Relaxed structures: P21/c Co2Al9(001) on P63/mmc Ti(0001)

3 cells of Co2Al9(001) on 15 of Ti(0001), with [110] along [11-20]; the film is strained by +0.9% and −3.2% in the plane and +0.9% along its normal. The learned potential PET-MAD placed the film on the substrate, for up to three pairs of terminations. DFT then relaxed up to 6 Å on each side of the interface, with the rest of the substrate held and the rest of the film rigid, and the same atoms of each slab alone.

The interface (81 Al, 18 Co and 75 Ti atoms), relaxed in r2SCAN+rVV10:
174
Lattice="-8.79 0 0 4.395 -12.6873 0 0 0 35.84" pbc="T T F"
Ti -2.939 -11.84 6.795
Ti -0.009 -11.84 6.795
Ti 2.921 -11.84 6.795
Ti -4.404 -9.303 6.795
Ti -1.474 -9.303 6.795
Ti 1.456 -9.303 6.795
Ti -5.869 -6.765 6.795
Ti -2.939 -6.765 6.795
Ti -0.009 -6.765 6.795
Ti -4.404 -4.228 6.795
Ti -1.474 -4.228 6.795
Ti 1.456 -4.228 6.795
Ti -5.869 -1.69 6.795
Ti -2.939 -1.69 6.795
Ti -0.009 -1.69 6.795
Ti -4.395 -10.997 8.966
Ti -1.465 -10.997 8.966
Ti 1.465 -10.997 8.966
Ti -2.93 -8.459 8.966
Ti 0 -8.459 8.966
Ti 2.93 -8.459 8.966
Ti -4.395 -5.922 8.966
Ti -1.465 -5.922 8.966
Ti 1.465 -5.922 8.966
Ti -5.86 -3.384 8.966
Ti -2.93 -3.384 8.966
Ti 0 -3.384 8.966
Ti -7.325 -0.847 8.966
Ti -4.395 -0.847 8.966
Ti -1.465 -0.847 8.966
Ti -2.93 -11.841 11.325
Ti 0 -11.841 11.325
Ti 2.93 -11.841 11.325
Ti -4.395 -9.304 11.325
Ti -1.465 -9.304 11.325
Ti 1.465 -9.304 11.325
Ti -5.86 -6.766 11.325
Ti -2.93 -6.766 11.325
Ti 0 -6.766 11.325
Ti -4.395 -4.229 11.325
Ti -1.465 -4.229 11.325
Ti 1.465 -4.229 11.325
Ti -5.86 -1.692 11.325
Ti -2.93 -1.692 11.325
Ti 0 -1.692 11.325
Ti -2.732 -8.403 13.53
Ti -1.405 -6.024 13.47
Ti -4.403 -5.905 13.469
Ti -1.357 -10.956 13.589
Ti 1.467 -5.919 13.562
Ti -3.027 -3.465 13.599
Ti -0.178 -3.452 13.635
Ti -6.13 -3.268 13.629
Ti -4.438 -0.906 13.572
Ti 1.561 -11.093 13.715
Ti -4.327 -10.865 13.678
Ti 0.276 -8.53 13.68
Ti -5.675 -8.397 13.685
Ti -1.549 -0.91 13.684
Ti -7.438 -0.703 13.664
Ti -2.659 -11.483 15.933
Ti 0.027 -10.309 15.924
Ti -3.692 -8.915 15.886
Ti -1.052 -7.794 15.946
Ti -1.637 -5.096 15.874
Ti 1.097 -4.395 15.911
Ti -4.981 -3.886 15.934
Ti 0.101 -1.871 15.886
Ti -6.002 -1.41 15.925
Ti 3.443 -12.12 15.963
Ti 1.843 -7.159 15.954
Ti -4.129 -6.375 16.046
Ti -3.463 -0.161 16
Ti 2.603 -9.72 16.081
Ti -2.488 -2.659 16.143
Al -0.871 -12.195 17.948
Al -1.76 -9.627 17.901
Al 0.086 -6.142 17.907
Al -6.004 -5.423 17.921
Al -4.367 -10.516 18.007
Al 0.802 -8.701 18.011
Al -5.252 -8.005 17.994
Al -3.399 -4.528 18.036
Al -0.747 -3.643 17.977
Al -4.306 -1.971 18.001
Al -7.856 -0.36 18.037
Al -1.642 -1.042 18.051
Al -6.875 -2.864 18.248
Al 1.748 -11.24 18.295
Al -2.546 -7.069 18.281
Co -2.572 -11.287 19.442
Co 1.828 -7.037 19.436
Co -2.53 -2.797 19.446
Al 1.056 -4.876 20.03
Al -0.374 -10.498 20.067
Al -3.392 -9.127 20.07
Al -4.737 -6.322 20.077
Al -0.317 -2.06 20.103
Al -3.405 -0.66 20.102
Al 2.593 -9.179 20.205
Al -0.373 -7.673 20.24
Al -1.734 -4.944 20.211
Al -6.158 -0.724 20.216
Al 4.022 -11.972 20.264
Al -4.738 -3.499 20.253
Co 1.784 -11.271 20.871
Co -2.596 -7.043 20.866
Co -6.968 -2.825 20.868
Al -2.624 -11.289 21.903
Al 1.774 -7.058 21.9
Al -2.601 -2.833 21.905
Al -0.001 -12.141 22.321
Al 0.721 -9.559 22.3
Al -1.827 -8.732 22.277
Al -4.384 -7.922 22.323
Al -3.666 -5.333 22.293
Al -6.22 -4.5 22.291
Al 0.02 -3.699 22.312
Al -8.058 -1.103 22.307
Al -1.836 -0.263 22.302
Al 3.323 -10.407 22.626
Al -1.077 -6.186 22.636
Al -5.464 -1.951 22.629
Co -1.093 -10.439 23.685
Co -5.488 -6.21 23.685
Co -1.093 -1.981 23.685
Al -3.351 -9.741 24.235
Al 1.044 -5.512 24.235
Al -3.351 -1.283 24.235
Al -2.005 -12.544 24.258
Al 2.39 -8.315 24.258
Al -2.005 -4.085 24.258
Al 4.024 -12.582 24.569
Al 1.066 -11.196 24.55
Al -0.371 -8.353 24.569
Al -3.329 -6.967 24.55
Al -4.766 -4.124 24.569
Al -7.724 -2.738 24.55
Co 3.261 -10.407 25.109
Co -1.134 -6.178 25.109
Co -5.529 -1.949 25.109
Al -1.113 -10.341 26.147
Al -5.508 -6.112 26.147
Al -1.113 -1.883 26.147
Al -4.711 -8.621 26.404
Al -0.316 -4.392 26.404
Al -4.711 -0.163 26.404
Al -3.734 -11.094 26.527
Al 0.661 -6.865 26.527
Al -3.734 -2.636 26.527
Al 1.471 -9.41 26.578
Al -2.924 -5.181 26.578
Al -7.319 -0.952 26.578
Al 2.406 -11.96 26.826
Al -1.989 -7.731 26.826
Al -6.384 -3.502 26.826
Co -1.996 -11.824 27.919
Co 2.399 -7.595 27.919
Co -1.996 -3.366 27.919
Al 0.258 -11.417 28.637
Al -4.137 -7.188 28.637
Al 0.258 -2.959 28.637
Al -2.146 -9.714 28.778
Al -6.541 -5.485 28.778
Al -2.146 -1.256 28.778
Al -4.077 -12.102 29.023
Al 2.852 -9.57 28.986
Al 0.318 -7.873 29.023
Al -1.543 -5.341 28.986
Al -4.077 -3.644 29.023
Al -5.938 -1.112 28.986
Co 2.476 -11.76 29.13
Co -1.919 -7.53 29.13
Co -6.314 -3.301 29.13

The strained slab of P21/c Co2Al9(001) alone (81 Al and 18 Co atoms), relaxed in r2SCAN+rVV10:
99
Lattice="-8.79 0 0 4.395 -12.6873 0 0 0 25.6" pbc="T T F"
Al -0.71 -12.221 7.201
Al -4.369 -10.434 7.21
Al -1.617 -9.513 7.174
Al -5.105 -7.992 7.201
Al 0.027 -6.203 7.21
Al -6.012 -5.284 7.174
Al -0.71 -3.762 7.2
Al -4.368 -1.975 7.21
Al -1.617 -1.054 7.174
Al 0.881 -8.873 7.322
Al -3.513 -4.644 7.322
Al -7.908 -0.415 7.322
Al 1.878 -11.286 7.752
Al -2.516 -7.058 7.752
Al -6.911 -2.828 7.752
Co -2.527 -11.294 8.506
Co 1.868 -7.065 8.506
Co -2.527 -2.836 8.506
Al -0.342 -10.524 9.328
Al -3.355 -9.159 9.332
Al -4.736 -6.295 9.328
Al 1.04 -4.93 9.332
Al -0.342 -2.066 9.328
Al -3.355 -0.701 9.332
Al 4.061 -11.991 9.504
Al 2.706 -9.174 9.468
Al -0.334 -7.761 9.505
Al -1.689 -4.945 9.468
Al -4.729 -3.533 9.504
Al -6.084 -0.716 9.469
Co 1.828 -11.28 10.181
Co -2.567 -7.051 10.181
Co -6.962 -2.822 10.181
Al -2.568 -11.308 11.086
Al 1.827 -7.078 11.086
Al -2.568 -2.849 11.086
Al 0.747 -9.563 11.549
Al -3.649 -5.334 11.549
Al -8.044 -1.105 11.549
Al 0.028 -12.165 11.566
Al -1.821 -8.764 11.551
Al -4.367 -7.936 11.566
Al -6.216 -4.535 11.551
Al 0.028 -3.707 11.566
Al -1.821 -0.306 11.551
Al 3.34 -10.451 11.895
Al -1.055 -6.222 11.895
Al -5.45 -1.993 11.895
Co -1.07 -10.47 12.942
Co -5.465 -6.24 12.942
Co -1.07 -2.011 12.942
Al -1.982 -12.574 13.515
Al -3.328 -9.771 13.492
Al 2.413 -8.345 13.515
Al 1.067 -5.542 13.492
Al -1.982 -4.116 13.515
Al -3.328 -1.313 13.492
Al 4.047 -12.612 13.825
Al 1.088 -11.226 13.807
Al -0.348 -8.383 13.825
Al -3.307 -6.997 13.807
Al -4.743 -4.154 13.825
Al -7.701 -2.768 13.807
Co 3.284 -10.437 14.366
Co -1.111 -6.208 14.366
Co -5.506 -1.979 14.366
Al -1.09 -10.371 15.403
Al -5.486 -6.142 15.403
Al -1.091 -1.913 15.403
Al -4.689 -8.652 15.661
Al -0.294 -4.423 15.661
Al -4.689 -0.194 15.661
Al -3.711 -11.125 15.784
Al 1.493 -9.44 15.835
Al 0.684 -6.895 15.784
Al -2.902 -5.211 15.835
Al -3.711 -2.666 15.784
Al -7.297 -0.982 15.835
Al 2.428 -11.99 16.082
Al -1.966 -7.761 16.082
Al -6.362 -3.532 16.082
Co -1.974 -11.854 17.176
Co 2.421 -7.625 17.176
Co -1.974 -3.396 17.176
Al 0.28 -11.447 17.894
Al -4.115 -7.218 17.894
Al 0.28 -2.989 17.894
Al -2.123 -9.744 18.035
Al -6.518 -5.515 18.035
Al -2.123 -1.286 18.035
Al 2.875 -9.6 18.242
Al -1.52 -5.371 18.242
Al -5.915 -1.142 18.242
Al -4.054 -12.133 18.279
Al 0.341 -7.904 18.279
Al -4.054 -3.674 18.279
Co 2.499 -11.79 18.387
Co -1.896 -7.561 18.387
Co -6.291 -3.332 18.387

The interface (81 Al, 18 Co and 75 Ti atoms), relaxed in r2SCAN+rVV10:
174
Lattice="-8.79 0 0 4.395 -12.6873 0 0 0 35.84" pbc="T T F"
Ti -2.939 -11.84 6.839
Ti -0.009 -11.84 6.839
Ti 2.921 -11.84 6.839
Ti -4.404 -9.303 6.839
Ti -1.474 -9.303 6.839
Ti 1.456 -9.303 6.839
Ti -5.869 -6.765 6.839
Ti -2.939 -6.765 6.839
Ti -0.009 -6.765 6.839
Ti -4.404 -4.228 6.839
Ti -1.474 -4.228 6.839
Ti 1.456 -4.228 6.839
Ti -5.869 -1.69 6.839
Ti -2.939 -1.69 6.839
Ti -0.009 -1.69 6.839
Ti -4.395 -10.997 9.01
Ti -1.465 -10.997 9.01
Ti 1.465 -10.997 9.01
Ti -2.93 -8.459 9.01
Ti 0 -8.459 9.01
Ti 2.93 -8.459 9.01
Ti -4.395 -5.922 9.01
Ti -1.465 -5.922 9.01
Ti 1.465 -5.922 9.01
Ti -5.86 -3.384 9.01
Ti -2.93 -3.384 9.01
Ti 0 -3.384 9.01
Ti -7.325 -0.847 9.01
Ti -4.395 -0.847 9.01
Ti -1.465 -0.847 9.01
Ti -2.93 -11.841 11.369
Ti 0 -11.841 11.369
Ti 2.93 -11.841 11.369
Ti -4.395 -9.304 11.369
Ti -1.465 -9.304 11.369
Ti 1.465 -9.304 11.369
Ti -5.86 -6.766 11.369
Ti -2.93 -6.766 11.369
Ti 0 -6.766 11.369
Ti -4.395 -4.229 11.369
Ti -1.465 -4.229 11.369
Ti 1.465 -4.229 11.369
Ti -5.86 -1.692 11.369
Ti -2.93 -1.692 11.369
Ti 0 -1.692 11.369
Ti 0.003 -8.387 13.608
Ti -5.991 -3.406 13.63
Ti -2.964 -3.374 13.613
Ti -4.328 -0.866 13.595
Ti 1.519 -11.146 13.677
Ti -1.297 -11.008 13.679
Ti -4.291 -10.859 13.669
Ti 2.913 -8.501 13.676
Ti -2.963 -8.359 13.726
Ti -4.523 -6.008 13.682
Ti -1.566 -5.882 13.699
Ti 1.389 -5.91 13.717
Ti -7.255 -0.79 13.713
Ti -1.244 -0.84 13.679
Ti 0.024 -3.327 13.751
Ti 1.288 -9.501 15.808
Ti -1.51 -9.282 15.81
Ti -4.567 -4.301 15.77
Ti -5.588 -1.81 15.808
Ti -2.669 -1.58 15.773
Ti 3.215 -11.814 15.909
Ti -2.849 -11.718 15.869
Ti -1.483 -4.029 15.871
Ti -4.415 -9.135 16.035
Ti -6.197 -7.004 16.039
Ti -0.304 -6.734 16.02
Ti -3.117 -6.543 16.03
Ti 0.044 -12.092 16.113
Ti 1.352 -4.428 16.081
Ti 0.484 -1.764 16.287
Co 0.26 -8.289 17.646
Co -3.572 -3.72 17.704
Co -0.101 -0.071 17.866
Al -1.41 -2.273 18.044
Al -0.718 -10.423 18.124
Al 2.458 -9.037 18.123
Al -4.883 -5.798 18.097
Al -1.766 -5.238 18.147
Al -4.023 -1.499 18.115
Al -6.439 -0.32 18.068
Al -2.048 -7.925 18.205
Al -6.252 -3.209 18.19
Al 2.025 -11.881 18.277
Al -3.648 -10.439 18.294
Al 1.119 -6.118 18.359
Co 0.192 -3.957 18.773
Co -4.317 -8.077 18.858
Co -0.055 -12.322 19.274
Al -8.098 -1.875 19.782
Al 0.104 -8.076 20.06
Al -4.271 -3.832 20.063
Al 4.191 -12.195 20.22
Al 0.889 -10.568 20.337
Al -3.402 -6.408 20.259
Al -1.873 -11.462 20.419
Al -6.055 -7.17 20.359
Al -1.671 -3.141 20.425
Al -5.513 -1.431 20.441
Al -5.383 -9.709 20.452
Al -0.827 -5.606 20.499
Al -2.823 -8.969 20.725
Al -7.14 -4.556 20.673
Al -2.895 -0.56 20.785
Co 1.594 -8.93 21.849
Co -2.787 -4.742 21.814
Co -7.306 -0.515 21.776
Al -0.666 -9.649 22.344
Al -5.063 -5.41 22.276
Al -0.703 -1.276 22.297
Al -3.687 -11.067 22.424
Al 0.754 -6.819 22.371
Al -3.716 -2.634 22.409
Al -0.628 -12.399 22.577
Al 2.33 -11.058 22.607
Al -5.022 -8.129 22.648
Al -2.071 -6.829 22.626
Al -6.571 -2.571 22.624
Al -0.644 -3.964 22.708
Co -2.846 -8.965 23.224
Co 1.549 -4.736 23.224
Co -2.846 -0.507 23.224
Al 1.532 -9.036 24.279
Al -2.863 -4.807 24.279
Al -7.258 -0.578 24.279
Al 3.323 -12.491 24.623
Al -1.944 -10.76 24.554
Al -4.594 -9.978 24.645
Al -1.072 -8.262 24.623
Al -6.339 -6.531 24.554
Al -0.199 -5.749 24.645
Al -5.467 -4.033 24.623
Al -1.944 -2.302 24.554
Al -4.594 -1.52 24.645
Al 0.712 -11.676 25.019
Al -3.683 -7.447 25.019
Al 0.712 -3.218 25.019
Co -3.687 -11.748 25.983
Co 0.708 -7.519 25.983
Co -3.687 -3.29 25.983
Al -1.486 -12.524 26.631
Al -5.881 -8.295 26.631
Al -1.486 -4.066 26.631
Al -0.046 -9.669 26.664
Al -4.441 -5.44 26.664
Al -0.046 -1.211 26.664
Al 2.917 -11.016 26.836
Al -2.83 -9.652 26.812
Al -1.478 -6.787 26.836
Al 1.565 -5.423 26.812
Al -5.873 -2.558 26.836
Al -2.83 -1.194 26.812
Co 0.705 -11.774 27.594
Co -3.69 -7.545 27.594
Co 0.705 -3.316 27.594
Al -3.715 -11.786 28.412
Al 0.68 -7.557 28.412
Al -3.715 -3.328 28.412
Al -1.126 -10.871 28.855
Al 1.586 -9.976 28.909
Al -4.667 -9.314 28.854
Al -5.521 -6.642 28.855
Al -2.809 -5.747 28.909
Al -0.272 -5.085 28.854
Al -1.126 -2.413 28.855
Al -7.204 -1.517 28.909
Al -4.667 -0.856 28.854
Al 2.464 -12.628 29.031
Al -1.93 -8.399 29.031
Al -6.325 -4.17 29.031

The strained slab of P21/c Co2Al9(001) alone (81 Al and 18 Co atoms), relaxed in r2SCAN+rVV10:
99
Lattice="-8.79 0 0 4.395 -12.6873 0 0 0 25.6" pbc="T T F"
Al -1.196 -5.861 7.1
Al 2.376 -8.445 7.222
Co 0.071 -8.007 7.154
Al 0.047 -10.35 7.301
Al -1.162 -2.457 7.267
Al -6.297 -0.372 7.313
Al -4.604 -5.957 7.393
Al -4.156 -10.629 7.513
Al -2.176 -8.407 7.48
Co -8.645 -0.322 7.493
Al 2.281 -12.484 7.56
Al 1.348 -5.984 7.597
Al -6.462 -3.504 7.677
Al -3.882 -2.159 7.756
Co -4.35 -8.352 8.331
Co -2.679 -4.467 8.265
Co 0.103 -12.464 8.38
Co 0.078 -4.083 8.384
Al -8.061 -1.964 9.269
Al 0.089 -8.167 9.425
Al -3.402 -6.516 9.58
Al -4.522 -3.992 9.648
Al -4.529 -12.285 9.669
Al -1.799 -11.571 9.666
Al 3.301 -9.825 9.805
Al -6.037 -7.253 9.778
Al -0.948 -5.636 9.816
Al -5.435 -1.443 9.836
Al 0.753 -10.84 9.916
Al -1.699 -3.087 9.881
Al -2.892 -9.1 10.165
Al 1.584 -4.688 10.177
Al -2.856 -0.65 10.205
Co 1.568 -9.039 11.205
Co -2.812 -4.815 11.185
Co -7.227 -0.591 11.186
Al -0.716 -9.691 11.717
Al 0.749 -6.893 11.745
Al -0.641 -1.351 11.746
Al -3.615 -11.148 11.833
Al -5.042 -5.581 11.759
Al -3.709 -2.695 11.836
Al -0.641 -12.467 12.019
Al 2.403 -11.133 12.02
Al -2.074 -6.918 11.969
Al -6.519 -2.666 12.019
Al -5.038 -8.298 12.065
Al -0.634 -4.068 12.094
Co -2.832 -9.046 12.641
Co 1.563 -4.817 12.641
Co -2.832 -0.588 12.641
Al 1.546 -9.117 13.696
Al -2.849 -4.888 13.696
Al -7.244 -0.659 13.696
Al 3.338 -12.572 14.039
Al -1.93 -10.842 13.971
Al -1.057 -8.343 14.039
Al -6.325 -6.613 13.971
Al -5.452 -4.114 14.039
Al -1.93 -2.384 13.971
Al -4.58 -10.06 14.061
Al -0.185 -5.831 14.061
Al -4.58 -1.601 14.061
Al 0.726 -11.758 14.435
Al -3.669 -7.528 14.435
Al 0.726 -3.299 14.435
Co -3.673 -11.829 15.399
Co 0.722 -7.6 15.399
Co -3.673 -3.371 15.399
Al -1.472 -12.606 16.048
Al -5.866 -8.377 16.048
Al -1.472 -4.147 16.048
Al -0.032 -9.75 16.081
Al -4.427 -5.521 16.081
Al -0.032 -1.292 16.081
Al -2.816 -9.734 16.229
Al 1.579 -5.505 16.229
Al -2.816 -1.276 16.229
Al 2.931 -11.098 16.252
Al -1.464 -6.869 16.252
Al -5.859 -2.64 16.252
Co 0.72 -11.856 17.01
Co -3.675 -7.627 17.01
Co 0.719 -3.397 17.01
Al -3.701 -11.867 17.829
Al 0.694 -7.638 17.829
Al -3.701 -3.409 17.829
Al -1.111 -10.953 18.271
Al 1.601 -10.057 18.325
Al -4.652 -9.396 18.271
Al -5.506 -6.723 18.271
Al -2.794 -5.828 18.325
Al -0.257 -5.167 18.271
Al -1.111 -2.494 18.271
Al -7.189 -1.599 18.325
Al -4.652 -0.937 18.271
Al -1.916 -8.48 18.448
Al -6.311 -4.251 18.448
Al -1.916 -0.022 18.448
